Relaxed surfaces of AlPoI (Pmn21)

Miller indices refer to the conventional cell with roughly a = 4.3 Å, b = 8.6 Å, c = 6.1 Å. A slab's termination, or an adsorbate's site, needn't be the most stable one. Unless it was free, the lattice is the bulk crystal's, which may come from another functional.

A (010) slab (4 Al, 4 I and 4 Po atoms), relaxed in r2SCAN+rVV10:
12
Lattice="4.2626 0 0 0 6.1106 0 0 0 29.1006" pbc="T T F"
I 0 4.718 7.142
Po 2.131 1.6 8.906
Al 0 3.324 9.236
Al 2.131 0.261 11.285
Po 0 4.65 11.622
I 2.131 1.686 13.366
I 0 4.741 15.734
Po 2.131 1.595 17.479
Al 0 3.316 17.816
Al 2.131 0.268 19.865
Po 0 4.656 20.195
I 2.131 1.663 21.958
